Relaxed structures: R-3m Sb(0001) on P63/mmc Al5C3N(0001)

4 cells of Sb(0001) on 7 of Al5C3N(0001), with [11-20] along [5-4-10]; the film is strained by +1.5% and +1.5% in the plane and −2.1% along its normal. The learned potential PET-MAD placed the film on the substrate, for up to three pairs of terminations. DFT then relaxed up to 6 Å on each side of the interface, with the rest of the substrate held and the rest of the film rigid, and the same atoms of each slab alone.

The interface (Al70C42N14Sb32), relaxed in r2SCAN+rVV10:
158
Lattice="-1.6611 8.6315 0 -6.6445 -5.7543 0 0 0 48" pbc="T T F"
N -4.981 -2.881 6.737
N -6.642 -0.003 6.737
N -3.32 -0.003 6.737
N -8.303 2.874 6.737
N -4.981 2.874 6.737
N -1.659 2.874 6.737
N -3.32 5.751 6.737
Al -6.643 -1.921 6.876
Al -3.321 -1.921 6.876
Al -4.982 0.956 6.876
Al -1.66 0.956 6.876
Al -6.643 3.833 6.876
Al -3.321 3.833 6.876
Al -1.66 6.71 6.876
Al -4.982 -2.881 8.767
Al -6.643 -0.004 8.767
Al -3.321 -0.004 8.767
Al -4.982 2.873 8.767
Al -1.66 2.873 8.767
Al -3.321 5.75 8.767
Al -1.66 8.628 8.767
C -6.642 -1.922 9.087
C -3.32 -1.922 9.087
C -4.981 0.955 9.087
C -1.659 0.955 9.087
C -6.642 3.833 9.087
C -3.32 3.833 9.087
C -1.659 6.71 9.087
Al -6.644 -1.918 10.999
Al -3.322 -1.918 10.999
Al -4.983 0.959 10.999
Al -1.661 0.959 10.999
Al -6.644 3.836 10.999
Al -3.322 3.836 10.999
Al -1.661 6.714 10.999
C -4.983 -2.877 11.989
C -6.644 0 11.989
C -3.322 0 11.989
C 0 0 11.989
C -4.983 2.877 11.989
C -1.661 2.877 11.989
C -3.322 5.754 11.989
Al -6.644 -3.836 12.98
Al -4.983 -0.959 12.98
Al -1.661 -0.959 12.98
Al -6.644 1.918 12.98
Al -3.322 1.918 12.98
Al -4.983 4.795 12.98
Al -1.661 4.795 12.98
C -6.644 -3.836 14.896
C -4.983 -0.959 14.896
C -1.661 -0.959 14.896
C -6.644 1.918 14.896
C -3.322 1.918 14.896
C -4.983 4.795 14.896
C -1.661 4.795 14.896
Al -4.983 -2.877 15.188
Al -6.644 0 15.188
Al -3.322 0 15.188
Al 0 0 15.188
Al -4.983 2.877 15.188
Al -1.661 2.877 15.188
Al -3.322 5.754 15.188
Al -6.644 -3.836 17.178
N -4.983 -2.877 17.178
Al -4.983 -0.959 17.178
Al -1.661 -0.959 17.178
N -6.644 0 17.178
N -3.322 0 17.178
N 0 0 17.178
Al -6.644 1.918 17.178
Al -3.322 1.918 17.178
N -4.983 2.877 17.178
N -1.661 2.877 17.178
Al -4.983 4.795 17.178
Al -1.661 4.795 17.178
N -3.322 5.754 17.178
Al -4.983 -2.877 19.168
Al -6.644 0 19.168
Al -3.322 0 19.168
Al 0 0 19.168
Al -4.983 2.877 19.168
Al -1.661 2.877 19.168
Al -3.322 5.754 19.168
C -6.644 -3.836 19.46
C -4.983 -0.959 19.46
C -1.661 -0.959 19.46
C -6.644 1.918 19.46
C -3.322 1.918 19.46
C -4.983 4.795 19.46
C -1.661 4.795 19.46
Al -6.642 -3.836 21.375
Al -4.984 -0.959 21.38
Al -1.663 -0.956 21.375
Al -6.646 1.916 21.375
Al -3.326 1.924 21.377
Al -4.977 4.796 21.377
Al -1.665 4.79 21.377
C -4.982 -2.875 22.369
C -6.644 -0.002 22.37
C -3.325 0.002 22.369
C -0.001 0.001 22.359
C -4.981 2.879 22.37
C -1.664 2.879 22.37
C -3.322 5.752 22.37
Al -6.655 -1.925 23.375
Al -3.312 -1.923 23.374
Al -4.985 0.972 23.374
Al -1.666 0.964 23.358
Al -6.639 3.838 23.358
Al -3.322 3.837 23.396
Al -1.663 6.708 23.358
C -6.654 -1.921 25.314
C -3.316 -1.923 25.313
C -1.665 0.947 25.288
C -4.983 0.969 25.313
C -6.655 3.847 25.287
C -3.323 3.837 25.339
C -1.648 6.717 25.288
Al -4.986 -2.872 25.537
Al -6.64 0 25.538
Al -3.326 -0.003 25.537
Al -0.001 0 25.511
Al -4.994 2.888 25.608
Al -1.665 2.864 25.61
Al -3.309 5.76 25.609
Sb -5.003 -0.965 28.638
Sb -1.706 2.001 28.619
Sb -5.752 3.312 28.622
Sb -2.586 6.182 28.621
Sb -0.02 0.008 29.995
Sb -3.374 -2.887 30.161
Sb -4.147 1.425 30.167
Sb -0.849 4.356 30.155
Sb -5.838 -3.345 32.375
Sb -2.508 -0.475 32.37
Sb -6.665 0.974 32.371
Sb -3.341 3.844 32.381
Sb -4.997 -0.931 33.865
Sb -1.675 1.946 33.865
Sb -5.828 3.384 33.865
Sb -2.506 6.261 33.865
Sb -3.336 -2.85 36.081
Sb -0.014 0.028 36.081
Sb -4.167 1.466 36.081
Sb -0.845 4.343 36.081
Sb -5.829 -3.331 37.54
Sb -2.507 -0.454 37.54
Sb -6.66 0.985 37.54
Sb -3.338 3.862 37.54
Sb -5.002 -0.93 39.835
Sb -1.679 1.948 39.835
Sb -5.832 3.386 39.835
Sb -2.51 6.263 39.835
Sb -3.34 -2.849 41.301
Sb -0.018 0.028 41.301
Sb -4.17 1.466 41.301
Sb -0.848 4.343 41.301

The strained slab of R-3m Sb(0001) alone (Sb32), relaxed in r2SCAN+rVV10:
32
Lattice="-1.6611 8.6315 0 -6.6445 -5.7543 0 0 0 25.92" pbc="T T F"
Sb -5.018 -0.977 6.606
Sb -1.696 1.9 6.606
Sb -5.849 3.338 6.606
Sb -2.527 6.216 6.605
Sb -3.353 -2.886 8.105
Sb -0.031 -0.009 8.105
Sb -4.184 1.43 8.105
Sb -0.862 4.307 8.105
Sb -5.847 -3.363 10.369
Sb -2.525 -0.486 10.369
Sb -6.677 0.952 10.369
Sb -3.355 3.83 10.369
Sb -5.011 -0.951 11.858
Sb -1.689 1.926 11.858
Sb -5.841 3.365 11.858
Sb -2.519 6.242 11.858
Sb -3.35 -2.869 14.074
Sb -0.027 0.008 14.074
Sb -4.18 1.447 14.074
Sb -0.858 4.324 14.074
Sb -5.843 -3.35 15.533
Sb -2.521 -0.473 15.533
Sb -6.674 0.965 15.533
Sb -3.351 3.843 15.533
Sb -5.015 -0.949 17.828
Sb -1.693 1.928 17.828
Sb -5.846 3.367 17.828
Sb -2.524 6.244 17.828
Sb -3.353 -2.869 19.294
Sb -0.031 0.009 19.294
Sb -4.184 1.447 19.294
Sb -0.862 4.324 19.294

The interface (Al70C42N14Sb32), relaxed in r2SCAN+rVV10:
158
Lattice="-1.6611 8.6315 0 -6.6445 -5.7543 0 0 0 48" pbc="T T F"
Al -4.984 -2.878 6.627
Al -6.645 -0.001 6.627
Al -3.323 -0.001 6.627
Al -0.001 -0.001 6.627
Al -4.984 2.876 6.627
Al -1.662 2.876 6.627
Al -3.323 5.753 6.627
C -6.645 -3.837 6.87
C -4.984 -0.96 6.87
C -1.662 -0.96 6.87
C -6.645 1.917 6.87
C -3.323 1.917 6.87
C -4.984 4.794 6.87
C -1.662 4.794 6.87
Al -6.641 -3.839 8.812
Al -4.98 -0.961 8.812
Al -1.658 -0.961 8.812
Al -6.641 1.916 8.812
Al -3.319 1.916 8.812
Al -4.98 4.793 8.812
Al -1.658 4.793 8.812
C -4.983 -2.879 9.819
C -6.644 -0.002 9.819
C -3.321 -0.002 9.819
C -4.983 2.875 9.819
C -1.66 2.875 9.819
C -3.321 5.753 9.819
C -1.66 8.63 9.819
Al -6.644 -1.919 10.804
Al -3.322 -1.919 10.804
Al -4.983 0.958 10.804
Al -1.661 0.958 10.804
Al -6.644 3.835 10.804
Al -3.322 3.835 10.804
Al -1.661 6.712 10.804
C -6.644 -1.918 12.717
C -3.322 -1.918 12.717
C -4.983 0.959 12.717
C -1.661 0.959 12.717
C -6.644 3.836 12.717
C -3.322 3.836 12.717
C -1.661 6.713 12.717
Al -4.983 -2.877 13.009
Al -6.644 0 13.009
Al -3.322 0 13.009
Al 0 0 13.009
Al -4.983 2.877 13.009
Al -1.661 2.877 13.009
Al -3.322 5.754 13.009
N -4.983 -2.877 15
Al -6.644 -1.918 15
Al -3.322 -1.918 15
N -6.644 0 15
N -3.322 0 15
N 0 0 15
Al -4.983 0.959 15
Al -1.661 0.959 15
N -4.983 2.877 15
N -1.661 2.877 15
Al -6.644 3.836 15
Al -3.322 3.836 15
N -3.322 5.754 15
Al -1.661 6.713 15
Al -4.983 -2.877 16.99
Al -6.644 0 16.99
Al -3.322 0 16.99
Al 0 0 16.99
Al -4.983 2.877 16.99
Al -1.661 2.877 16.99
Al -3.322 5.754 16.99
C -6.644 -1.918 17.282
C -3.322 -1.918 17.282
C -4.983 0.959 17.282
C -1.661 0.959 17.282
C -6.644 3.836 17.282
C -3.322 3.836 17.282
C -1.661 6.713 17.282
Al -6.644 -1.918 19.198
Al -3.322 -1.918 19.198
Al -4.983 0.959 19.198
Al -1.661 0.959 19.198
Al -6.644 3.836 19.198
Al -3.322 3.836 19.198
Al -1.661 6.713 19.198
C -4.983 -2.877 20.189
C -6.644 0 20.189
C -3.322 0 20.189
C 0 0 20.189
C -4.983 2.877 20.189
C -1.661 2.877 20.189
C -3.322 5.754 20.189
Al -6.647 -3.834 21.186
Al -4.981 -0.959 21.185
Al -1.663 -0.96 21.185
Al -6.645 1.919 21.181
Al -3.32 1.92 21.186
Al -4.984 4.799 21.185
Al -1.661 4.793 21.186
C -6.648 -3.836 23.099
C -4.979 -0.959 23.098
C -1.664 -0.96 23.098
C -6.644 1.919 23.091
C -3.321 1.923 23.099
C -4.983 4.801 23.098
C -1.658 4.794 23.099
Al -4.99 -2.879 23.411
Al -6.643 -0.002 23.404
Al -3.321 0.008 23.411
Al -0.003 0.002 23.404
Al -4.981 2.881 23.403
Al -1.66 2.879 23.424
Al -3.316 5.751 23.411
Al -6.646 -3.843 25.334
Al -4.977 -0.959 25.296
Al -1.664 -0.962 25.296
Al -6.644 1.919 25.276
Al -3.328 1.925 25.331
Al -4.985 4.801 25.295
Al -1.653 4.8 25.333
N -4.987 -2.877 25.434
N -6.629 0.007 25.417
N -3.32 0.005 25.435
N -4.995 2.887 25.417
N -1.661 2.879 25.445
N -3.32 5.753 25.436
N -1.662 8.617 25.418
Sb -6.676 -4.729 28.717
Sb -3.34 -1.909 28.729
Sb -7.541 -0.497 28.719
Sb -4.12 2.382 28.72
Sb -6.661 1.94 30.148
Sb -5.831 -2.355 30.237
Sb -2.49 0.488 30.243
Sb -3.357 4.806 30.24
Sb -4.999 0.032 32.472
Sb -1.675 2.905 32.478
Sb -5.832 4.345 32.474
Sb -2.504 7.219 32.471
Sb -6.652 -4.746 33.968
Sb -3.33 -1.869 33.968
Sb -7.482 -0.43 33.968
Sb -4.16 2.447 33.968
Sb -5.821 -2.348 36.183
Sb -2.499 0.529 36.183
Sb -6.652 1.967 36.183
Sb -3.33 4.845 36.183
Sb -4.992 0.047 37.643
Sb -1.67 2.925 37.643
Sb -5.823 4.363 37.643
Sb -2.501 7.24 37.643
Sb -6.656 -4.744 39.938
Sb -3.334 -1.867 39.938
Sb -7.487 -0.428 39.938
Sb -4.165 2.449 39.938
Sb -5.825 -2.348 41.404
Sb -2.503 0.529 41.404
Sb -6.656 1.968 41.404
Sb -3.333 4.845 41.404
